Relaxed structures: R-3m PdCoO2(0001) on Fm-3m ZrN(100)

15 cells of PdCoO2(0001) on 10 of ZrN(100), with [5-720] along [01-2]; the film is strained by +2.8% and −1.1% in the plane and −0.1% along its normal. The learned potential PET-MAD placed the film on the substrate, for up to three pairs of terminations. DFT then relaxed up to 6 Å on each side of the interface, with the rest of the substrate held and the rest of the film rigid, and the same atoms of each slab alone.

The interface (30 Co, 60 N, 60 O, 30 Pd and 60 Zr atoms), relaxed in r2SCAN+rVV10:
240
Lattice="3.2387 9.716 0 -9.716 3.2387 0 0 0 38.4" pbc="T T F"
N -9.712 3.24 7.396
N -6.473 3.24 7.396
N -3.234 3.24 7.396
N 0.004 3.24 7.396
N -6.473 6.478 7.396
N -3.234 6.478 7.396
N 0.004 6.478 7.396
N -6.473 9.717 7.396
N -3.234 9.717 7.396
N 0.004 9.717 7.396
Zr -4.856 1.62 7.6
Zr -1.618 1.62 7.6
Zr -8.095 4.858 7.6
Zr -4.856 4.858 7.6
Zr -1.618 4.858 7.6
Zr -8.095 8.097 7.6
Zr -4.857 8.097 7.6
Zr -1.618 8.097 7.6
Zr 1.621 8.097 7.6
Zr -4.856 11.336 7.6
N -4.856 1.619 9.751
N -1.617 1.619 9.751
Zr -6.478 3.237 9.784
Zr -3.239 3.237 9.784
Zr -0.001 3.238 9.784
N -8.095 4.857 9.751
N -4.856 4.857 9.751
N -1.617 4.857 9.751
Zr -6.478 6.476 9.784
Zr -3.239 6.476 9.784
Zr -0.001 6.476 9.784
N -8.095 8.096 9.751
N -4.856 8.096 9.751
N -1.617 8.096 9.751
N 1.621 8.096 9.751
Zr -6.478 9.715 9.784
Zr -3.239 9.715 9.784
Zr 0 9.715 9.784
Zr 3.238 9.715 9.784
N -4.856 11.335 9.751
N 0 0 12.061
Zr -4.858 1.619 12.061
Zr -1.619 1.619 12.061
N -6.477 3.239 12.061
N -3.239 3.239 12.061
N 0 3.239 12.061
Zr -8.097 4.858 12.061
Zr -4.858 4.858 12.061
Zr -1.619 4.858 12.061
Zr 1.619 4.858 12.061
N -6.477 6.477 12.061
N -3.239 6.477 12.061
N 0 6.477 12.061
Zr -4.858 8.097 12.061
Zr -1.619 8.097 12.061
Zr 1.619 8.097 12.061
N -6.477 9.716 12.061
N -3.239 9.716 12.061
N 0 9.716 12.061
Zr -4.858 11.335 12.061
Zr 0 0 14.351
N -4.858 1.619 14.351
N -1.619 1.619 14.351
Zr -6.477 3.239 14.351
Zr -3.239 3.239 14.351
Zr 0 3.239 14.351
N -8.097 4.858 14.351
N -4.858 4.858 14.351
N -1.619 4.858 14.351
N 1.619 4.858 14.351
Zr -6.477 6.477 14.351
Zr -3.239 6.477 14.351
Zr 0 6.477 14.351
N -4.858 8.097 14.351
N -1.619 8.097 14.351
N 1.619 8.097 14.351
Zr -6.477 9.716 14.351
Zr -3.239 9.716 14.351
Zr 0 9.716 14.351
N -4.858 11.335 14.351
Zr -1.624 1.599 16.614
Zr -8.081 4.872 16.615
Zr -4.84 4.89 16.626
Zr -1.594 4.887 16.64
Zr -4.879 11.296 16.639
Zr -1.634 11.295 16.625
N -6.476 3.232 16.68
N -3.236 3.238 16.683
N 0.009 3.241 16.728
N -6.461 6.481 16.738
N -3.232 6.476 16.74
Zr -8.062 8.113 16.657
Zr -4.842 8.102 16.679
Zr -1.64 8.09 16.678
Zr 1.586 8.074 16.652
N -3.245 9.711 16.724
N -0.01 9.705 16.742
N -6.478 12.945 16.723
N 0 6.474 16.77
N -6.48 9.716 16.766
N -4.866 1.638 18.784
N -1.62 1.62 18.785
N -8.079 4.849 18.785
N -4.84 4.825 18.781
N -1.582 4.822 18.799
N -8.024 8.073 18.825
N -4.826 8.089 18.841
N -1.667 8.088 18.843
N 1.55 8.113 18.825
N -4.883 11.359 18.803
Zr -6.476 3.243 18.949
Zr -0.002 0.008 19.031
Zr -3.229 3.214 18.954
Zr 0.016 3.224 19.046
Zr -6.451 6.492 19.277
Zr -0.009 6.474 19.292
Zr -6.477 9.721 19.304
Zr -0.009 9.69 19.254
Zr -3.255 6.478 19.353
Zr -3.228 9.718 19.397
O -4.809 5.935 21.021
O -0.655 2.972 21.064
O -3.477 3.144 21.055
O -6.295 3.336 21.056
O -9.123 3.531 21.062
O 0.725 5.393 21.128
O -2.062 5.674 21.099
O -7.566 6.055 21.075
O 2.459 7.545 21.139
O -0.38 7.826 21.104
O -3.27 8.099 21.095
O -6.158 8.353 21.102
O 1.002 10.183 21.088
O -1.769 10.339 21.102
O -4.471 10.541 21.149
Co -2.135 2.187 22.057
Co -4.935 2.385 22.062
Co -7.729 2.594 22.076
Co -0.67 4.606 22.106
Co -3.463 4.817 22.083
Co -6.244 5.022 22.072
Co -9.045 5.223 22.061
Co -4.75 7.427 22.135
Co -7.576 7.634 22.125
Co 2.422 9.282 22.099
Co 0.912 6.949 22.171
Co -1.917 7.194 22.155
Co -0.386 9.495 22.164
Co -3.182 9.714 22.227
Co -5.986 9.943 22.201
O -0.774 1.244 23.002
O -3.577 1.461 23.022
O 0.688 3.634 23.032
O -2.117 3.842 23.015
O -4.897 4.05 23.002
O -7.685 4.27 22.999
O -6.209 6.67 23.044
O -3.126 11.403 23.05
O -0.587 6.237 23.078
O -3.405 6.46 23.056
O 0.997 8.595 23.083
O -1.814 8.794 23.122
O -4.65 9.012 23.13
O -7.477 9.242 23.103
O -5.92 11.619 23.059
Pd -0.766 1.255 25.036
Pd -3.571 1.47 25.045
Pd 0.713 3.633 25.048
Pd -2.091 3.847 25.04
Pd -4.883 4.062 25.036
Pd -7.678 4.28 25.034
Pd -0.57 6.225 25.069
Pd -3.383 6.445 25.059
Pd -6.19 6.66 25.053
Pd 0.98 8.598 25.072
Pd -1.828 8.803 25.089
Pd -4.651 9.02 25.092
Pd -7.469 9.241 25.08
Pd -3.132 11.407 25.057
Pd -5.934 11.623 25.061
O -0.766 1.258 27.045
O -3.573 1.474 27.045
O 0.745 3.633 27.045
O -2.062 3.849 27.045
O -4.869 4.065 27.045
O -7.676 4.281 27.045
O -0.551 6.224 27.045
O -3.357 6.44 27.045
O -6.164 6.656 27.045
O 0.961 8.599 27.045
O -1.846 8.815 27.045
O -4.653 9.031 27.045
O -7.46 9.247 27.045
O -3.142 11.406 27.045
O -5.948 11.622 27.045
Co -0.711 2.906 27.991
Co -3.518 3.122 27.991
Co -6.325 3.338 27.991
Co -9.131 3.554 27.991
Co 0.801 5.281 27.991
Co -2.006 5.497 27.991
Co -4.813 5.713 27.991
Co -7.62 5.929 27.991
Co 2.312 7.656 27.991
Co -0.495 7.872 27.991
Co -3.302 8.088 27.991
Co -6.109 8.304 27.991
Co 1.016 10.247 27.991
Co -1.79 10.463 27.991
Co -4.597 10.679 27.991
O 0.643 1.964 28.921
O -2.164 2.179 28.921
O -4.971 2.395 28.921
O -7.777 2.611 28.921
O -0.652 4.554 28.921
O -3.459 4.77 28.921
O -6.266 4.986 28.921
O 0.859 6.929 28.921
O -1.948 7.145 28.921
O -4.755 7.361 28.921
O -7.562 7.577 28.921
O 2.37 9.305 28.921
O -0.436 9.52 28.921
O -3.243 9.736 28.921
O -6.05 9.952 28.921
Pd -2.143 2.195 30.978
Pd -4.95 2.411 30.978
Pd -7.757 2.627 30.978
Pd -0.632 4.57 30.978
Pd -3.439 4.786 30.978
Pd -6.245 5.002 30.978
Pd -9.052 5.218 30.978
Pd 0.88 6.945 30.978
Pd -1.927 7.161 30.978
Pd -4.734 7.377 30.978
Pd -7.541 7.593 30.978
Pd 2.391 9.32 30.978
Pd -0.416 9.536 30.978
Pd -3.223 9.752 30.978
Pd -6.029 9.968 30.978

The strained slab of R-3m PdCoO2(0001) alone (30 Co, 60 O and 30 Pd atoms), relaxed in r2SCAN+rVV10:
120
Lattice="3.2387 9.716 0 -9.716 3.2387 0 0 0 23.04" pbc="T T F"
O -0.674 2.904 6.627
O -3.481 3.12 6.628
O -6.288 3.336 6.628
O -9.094 3.552 6.628
O 0.837 5.279 6.627
O -1.969 5.495 6.628
O -4.776 5.711 6.627
O -7.583 5.926 6.627
O 2.349 7.654 6.627
O -0.458 7.87 6.628
O -3.265 8.086 6.627
O -6.072 8.302 6.628
O 1.054 10.245 6.628
O -1.754 10.461 6.627
O -4.56 10.676 6.627
Co -2.123 2.179 7.503
Co -4.93 2.395 7.503
Co -7.737 2.611 7.503
Co -0.612 4.554 7.503
Co -3.418 4.77 7.503
Co -6.225 4.986 7.503
Co -9.032 5.202 7.503
Co 0.9 6.929 7.503
Co -1.907 7.145 7.503
Co -4.714 7.361 7.503
Co -7.521 7.577 7.503
Co 2.411 9.304 7.503
Co -0.396 9.521 7.503
Co -3.203 9.736 7.503
Co -6.009 9.952 7.503
O -0.772 1.236 8.479
O -3.578 1.452 8.479
O 0.74 3.611 8.479
O -2.067 3.827 8.479
O -4.874 4.043 8.479
O -7.681 4.258 8.479
O -0.556 6.201 8.479
O -3.362 6.418 8.479
O -6.169 6.633 8.479
O 0.956 8.577 8.479
O -1.851 8.793 8.479
O -4.658 9.008 8.479
O -7.465 9.224 8.479
O -3.147 11.383 8.479
O -5.953 11.599 8.479
Pd -0.765 1.237 10.456
Pd -3.572 1.453 10.456
Pd 0.746 3.612 10.456
Pd -2.061 3.828 10.456
Pd -4.868 4.044 10.456
Pd -7.675 4.26 10.456
Pd -0.549 6.203 10.456
Pd -3.356 6.419 10.456
Pd -6.163 6.635 10.456
Pd 0.962 8.578 10.456
Pd -1.845 8.794 10.456
Pd -4.652 9.01 10.456
Pd -7.459 9.226 10.456
Pd -3.14 11.385 10.456
Pd -5.947 11.601 10.456
O -0.763 1.237 12.455
O -3.569 1.453 12.455
O 0.749 3.612 12.455
O -2.058 3.828 12.455
O -4.865 4.044 12.455
O -7.672 4.26 12.455
O -0.547 6.203 12.455
O -3.353 6.419 12.455
O -6.16 6.635 12.455
O 0.965 8.578 12.455
O -1.842 8.794 12.455
O -4.649 9.01 12.455
O -7.456 9.226 12.455
O -3.138 11.385 12.455
O -5.944 11.601 12.455
Co -0.707 2.885 13.4
Co -3.514 3.101 13.4
Co -6.321 3.317 13.4
Co -9.127 3.533 13.4
Co 0.804 5.26 13.4
Co -2.003 5.476 13.4
Co -4.809 5.692 13.4
Co -7.616 5.907 13.4
Co 2.316 7.635 13.4
Co -0.491 7.851 13.4
Co -3.298 8.067 13.4
Co -6.105 8.283 13.4
Co 1.02 10.226 13.4
Co -1.786 10.442 13.4
Co -4.593 10.658 13.4
O 0.647 1.942 14.33
O -2.16 2.158 14.33
O -4.967 2.374 14.33
O -7.774 2.59 14.33
O -0.648 4.533 14.33
O -3.455 4.749 14.33
O -6.262 4.965 14.33
O 0.863 6.908 14.33
O -1.944 7.124 14.33
O -4.751 7.34 14.33
O -7.558 7.556 14.33
O 2.374 9.283 14.33
O -0.433 9.499 14.33
O -3.24 9.715 14.33
O -6.046 9.931 14.33
Pd -2.139 2.174 16.388
Pd -4.946 2.39 16.388
Pd -7.753 2.606 16.388
Pd -0.628 4.549 16.388
Pd -3.435 4.765 16.388
Pd -6.241 4.981 16.388
Pd -9.048 5.197 16.388
Pd 0.884 6.924 16.388
Pd -1.923 7.14 16.388
Pd -4.73 7.356 16.388
Pd -7.537 7.572 16.388
Pd 2.395 9.299 16.388
Pd -0.412 9.515 16.388
Pd -3.219 9.731 16.388
Pd -6.025 9.947 16.388

The interface (30 Co, 60 N, 60 O, 30 Pd and 60 Zr atoms), relaxed in r2SCAN+rVV10:
240
Lattice="3.2387 9.716 0 -9.716 3.2387 0 0 0 38.4" pbc="T T F"
N -9.712 3.24 7.333
N -6.473 3.24 7.333
N -3.234 3.24 7.333
N 0.004 3.24 7.333
N -6.473 6.478 7.333
N -3.234 6.478 7.333
N 0.004 6.478 7.333
N -6.473 9.717 7.333
N -3.234 9.717 7.333
N 0.004 9.717 7.333
Zr -4.856 1.62 7.536
Zr -1.618 1.62 7.536
Zr -8.095 4.858 7.536
Zr -4.856 4.858 7.536
Zr -1.618 4.858 7.536
Zr -8.095 8.097 7.536
Zr -4.857 8.097 7.536
Zr -1.618 8.097 7.536
Zr 1.621 8.097 7.536
Zr -4.856 11.336 7.536
N -4.856 1.619 9.688
N -1.617 1.619 9.688
Zr -6.478 3.237 9.721
Zr -3.239 3.237 9.721
Zr -0.001 3.238 9.721
N -8.095 4.857 9.688
N -4.856 4.857 9.688
N -1.617 4.857 9.688
Zr -6.478 6.476 9.721
Zr -3.239 6.476 9.721
Zr -0.001 6.476 9.721
N -8.095 8.096 9.688
N -4.856 8.096 9.688
N -1.617 8.096 9.688
N 1.621 8.096 9.688
Zr -6.478 9.715 9.721
Zr -3.239 9.715 9.721
Zr 0 9.715 9.721
Zr 3.238 9.715 9.721
N -4.856 11.335 9.688
N 0 0 11.997
Zr -4.858 1.619 11.997
Zr -1.619 1.619 11.997
N -6.477 3.239 11.997
N -3.239 3.239 11.997
N 0 3.239 11.997
Zr -8.097 4.858 11.997
Zr -4.858 4.858 11.997
Zr -1.619 4.858 11.997
Zr 1.619 4.858 11.997
N -6.477 6.477 11.997
N -3.239 6.477 11.997
N 0 6.477 11.997
Zr -4.858 8.097 11.997
Zr -1.619 8.097 11.997
Zr 1.619 8.097 11.997
N -6.477 9.716 11.997
N -3.239 9.716 11.997
N 0 9.716 11.997
Zr -4.858 11.335 11.997
Zr 0 0 14.287
N -4.858 1.619 14.287
N -1.619 1.619 14.287
Zr -6.477 3.239 14.287
Zr -3.239 3.239 14.287
Zr 0 3.239 14.287
N -8.097 4.858 14.287
N -4.858 4.858 14.287
N -1.619 4.858 14.287
N 1.619 4.858 14.287
Zr -6.477 6.477 14.287
Zr -3.239 6.477 14.287
Zr 0 6.477 14.287
N -4.858 8.097 14.287
N -1.619 8.097 14.287
N 1.619 8.097 14.287
Zr -6.477 9.716 14.287
Zr -3.239 9.716 14.287
Zr 0 9.716 14.287
N -4.858 11.335 14.287
Zr -1.602 1.62 16.557
N -6.473 3.227 16.642
N -3.237 3.238 16.604
N -0.002 3.25 16.638
Zr -8.093 4.859 16.559
Zr -4.873 4.858 16.557
Zr -1.633 4.865 16.555
Zr 1.61 4.862 16.563
N -3.251 6.483 16.646
Zr -4.857 8.094 16.567
Zr -1.619 8.095 16.562
Zr 1.62 8.097 16.566
N 0.014 9.708 16.64
Zr -4.846 11.331 16.563
Zr -1.604 11.327 16.555
N -6.465 12.945 16.648
N -6.487 6.487 16.655
N 0.003 6.48 16.666
N -6.475 9.716 16.68
N -3.239 9.713 16.666
N -1.611 1.618 18.678
N -8.098 4.859 18.727
N -4.861 4.854 18.688
N -1.652 4.885 18.673
N -1.576 11.306 18.676
N -8.082 8.125 18.854
N -4.843 8.108 18.885
N -1.617 8.095 18.873
N 1.611 8.084 18.882
Zr -6.478 9.715 18.939
N -4.868 11.304 18.864
Zr -9.609 3.273 19.014
Zr -6.582 6.446 19.021
Zr -3.306 6.432 19.027
Zr -0.041 6.458 19.003
Zr -3.197 9.728 18.998
Zr 0.064 9.757 19.021
Zr -6.365 3.212 19.073
Zr -3.227 3.235 19.071
Zr -0.095 3.264 19.081
Pd 1.306 7.922 21.091
Pd -1.592 8.095 21.087
Pd -4.486 8.275 21.096
Pd -5.575 10.992 21.146
Pd -7.299 8.432 21.161
Pd -0.612 0.632 21.311
Pd -1.742 3.109 21.325
Pd -4.655 3.338 21.324
Pd -7.513 3.606 21.311
Pd -0.26 5.335 21.288
Pd -3.009 5.51 21.321
Pd -5.745 5.836 21.301
Pd -8.575 6.087 21.309
Pd -0.127 10.652 21.326
Pd -2.89 10.823 21.284
O 1.233 7.885 23.253
O -1.579 8.095 23.26
O -4.389 8.304 23.255
O -7.197 8.513 23.298
O -5.672 10.915 23.288
O -0.491 0.554 23.435
O -7.395 3.575 23.436
O -0.289 5.492 23.403
O -3.084 5.713 23.43
O -5.897 5.92 23.425
O -8.703 6.14 23.435
O -0.064 10.473 23.436
O -2.859 10.694 23.403
O -1.784 3.124 23.456
O -4.595 3.35 23.454
Co 1.08 4.571 24.328
Co -0.221 7.159 24.273
Co -3.027 7.379 24.283
Co -5.832 7.593 24.29
Co 1.289 9.515 24.327
Co -1.521 9.734 24.323
Co -4.331 9.956 24.279
Co -7.134 10.177 24.252
Co -5.62 12.542 24.333
Co -0.433 2.183 24.382
Co -3.242 2.397 24.383
Co -6.05 2.613 24.368
Co -1.728 4.787 24.371
Co -4.538 5 24.375
Co -7.342 5.21 24.373
O 1.141 6.236 25.248
O -5.791 9.242 25.234
O -1.888 1.434 25.305
O -4.704 1.651 25.3
O -0.359 3.851 25.303
O -3.181 4.058 25.311
O -5.993 4.266 25.309
O -8.796 4.462 25.305
O -1.668 6.467 25.269
O -4.475 6.682 25.274
O -7.271 6.885 25.282
O 2.639 8.552 25.256
O -0.17 8.779 25.258
O -2.993 9.013 25.25
O -4.28 11.577 25.275
Pd -1.886 1.465 27.274
Pd -4.692 1.681 27.274
Pd -0.374 3.84 27.274
Pd -3.181 4.056 27.274
Pd -5.988 4.272 27.274
Pd -8.795 4.488 27.274
Pd 1.137 6.215 27.274
Pd -1.67 6.431 27.274
Pd -4.476 6.647 27.274
Pd -7.283 6.863 27.274
Pd 2.649 8.59 27.274
Pd -0.158 8.806 27.274
Pd -2.965 9.022 27.274
Pd -5.772 9.238 27.274
Pd -4.261 11.613 27.274
O -1.88 1.472 29.239
O -4.687 1.688 29.239
O -0.369 3.847 29.239
O -3.175 4.063 29.239
O -5.982 4.279 29.239
O -8.789 4.494 29.239
O 1.143 6.222 29.239
O -1.664 6.438 29.239
O -4.471 6.653 29.239
O -7.278 6.869 29.239
O 2.654 8.597 29.239
O -0.153 8.813 29.239
O -2.96 9.028 29.239
O -5.766 9.244 29.239
O -4.255 11.619 29.239
Co -0.529 0.53 30.214
Co -1.824 3.121 30.214
Co -4.631 3.337 30.214
Co -7.438 3.553 30.214
Co -0.313 5.496 30.214
Co -3.119 5.712 30.214
Co -5.926 5.928 30.214
Co -8.733 6.144 30.214
Co 1.199 7.871 30.214
Co -1.608 8.087 30.214
Co -4.415 8.303 30.214
Co -7.222 8.518 30.214
Co -0.097 10.462 30.214
Co -2.904 10.678 30.214
Co -5.71 10.893 30.214
O -0.466 2.181 31.07
O -3.273 2.397 31.07
O -6.08 2.612 31.07
O 1.045 4.556 31.07
O -1.761 4.772 31.07
O -4.568 4.987 31.07
O -7.375 5.203 31.07
O -0.25 7.147 31.07
O -3.057 7.362 31.07
O -5.864 7.578 31.07
O 1.261 9.522 31.07
O -1.546 9.738 31.07
O -4.352 9.953 31.07
O -7.159 10.169 31.07
O -5.648 12.544 31.07

The strained slab of R-3m PdCoO2(0001) alone (30 Co, 60 O and 30 Pd atoms), relaxed in r2SCAN+rVV10:
120
Lattice="3.2387 9.716 0 -9.716 3.2387 0 0 0 23.04" pbc="T T F"
Pd -0.501 0.529 6.657
Pd -1.796 3.12 6.657
Pd -4.603 3.336 6.657
Pd -7.41 3.552 6.657
Pd -0.285 5.495 6.657
Pd -3.092 5.711 6.657
Pd -5.899 5.927 6.657
Pd -8.705 6.143 6.657
Pd 1.226 7.87 6.657
Pd -1.58 8.086 6.657
Pd -4.387 8.302 6.657
Pd -7.194 8.518 6.657
Pd -0.069 10.461 6.657
Pd -2.876 10.677 6.657
Pd -5.683 10.893 6.657
O -0.489 0.533 8.69
O -1.784 3.123 8.69
O -4.591 3.339 8.691
O -7.398 3.555 8.691
O -0.273 5.499 8.691
O -3.079 5.715 8.691
O -5.886 5.931 8.69
O -8.693 6.146 8.691
O 1.238 7.874 8.69
O -1.568 8.089 8.691
O -4.375 8.305 8.69
O -7.182 8.521 8.691
O -0.057 10.464 8.691
O -2.864 10.68 8.691
O -5.67 10.896 8.691
Co -0.431 2.18 9.639
Co -3.238 2.397 9.638
Co -6.045 2.612 9.638
Co 1.08 4.555 9.638
Co -1.727 4.771 9.638
Co -4.533 4.987 9.638
Co -7.34 5.203 9.638
Co -0.215 7.147 9.638
Co -3.022 7.362 9.638
Co -5.829 7.578 9.638
Co 1.296 9.521 9.638
Co -1.511 9.737 9.638
Co -4.318 9.953 9.638
Co -7.125 10.169 9.638
Co -5.613 12.544 9.638
O -1.885 1.453 10.591
O -4.692 1.669 10.591
O -0.374 3.829 10.591
O -3.181 4.044 10.591
O -5.987 4.26 10.591
O -8.794 4.476 10.591
O 1.137 6.203 10.591
O -1.669 6.419 10.59
O -4.476 6.635 10.591
O -7.283 6.851 10.591
O 2.649 8.579 10.591
O -0.158 8.795 10.591
O -2.964 9.011 10.591
O -5.772 9.226 10.591
O -4.261 11.601 10.591
Pd -1.882 1.456 12.589
Pd -4.689 1.672 12.589
Pd -0.371 3.831 12.589
Pd -3.178 4.047 12.589
Pd -5.984 4.263 12.589
Pd -8.791 4.479 12.589
Pd 1.141 6.206 12.589
Pd -1.666 6.422 12.589
Pd -4.473 6.638 12.589
Pd -7.28 6.854 12.589
Pd 2.652 8.582 12.589
Pd -0.155 8.797 12.589
Pd -2.962 9.013 12.589
Pd -5.769 9.229 12.589
Pd -4.257 11.604 12.589
O -1.877 1.463 14.554
O -4.684 1.679 14.554
O -0.365 3.838 14.554
O -3.172 4.054 14.554
O -5.979 4.27 14.554
O -8.786 4.486 14.554
O 1.146 6.213 14.554
O -1.661 6.429 14.554
O -4.468 6.645 14.554
O -7.274 6.861 14.554
O 2.657 8.588 14.554
O -0.149 8.804 14.554
O -2.956 9.02 14.554
O -5.763 9.236 14.554
O -4.252 11.611 14.554
Co -0.525 0.521 15.529
Co -1.821 3.112 15.529
Co -4.628 3.328 15.529
Co -7.434 3.544 15.529
Co -0.309 5.487 15.529
Co -3.116 5.703 15.529
Co -5.923 5.919 15.529
Co -8.73 6.135 15.529
Co 1.202 7.862 15.529
Co -1.605 8.078 15.529
Co -4.412 8.294 15.529
Co -7.218 8.51 15.529
Co -0.094 10.453 15.529
Co -2.9 10.669 15.529
Co -5.707 10.885 15.529
O -0.463 2.172 16.386
O -3.269 2.388 16.386
O -6.076 2.604 16.386
O 1.049 4.547 16.386
O -1.758 4.763 16.386
O -4.565 4.979 16.386
O -7.372 5.195 16.386
O -0.247 7.138 16.386
O -3.054 7.354 16.386
O -5.86 7.57 16.386
O 1.265 9.513 16.386
O -1.542 9.729 16.386
O -4.349 9.945 16.386
O -7.156 10.161 16.386
O -5.644 12.536 16.386
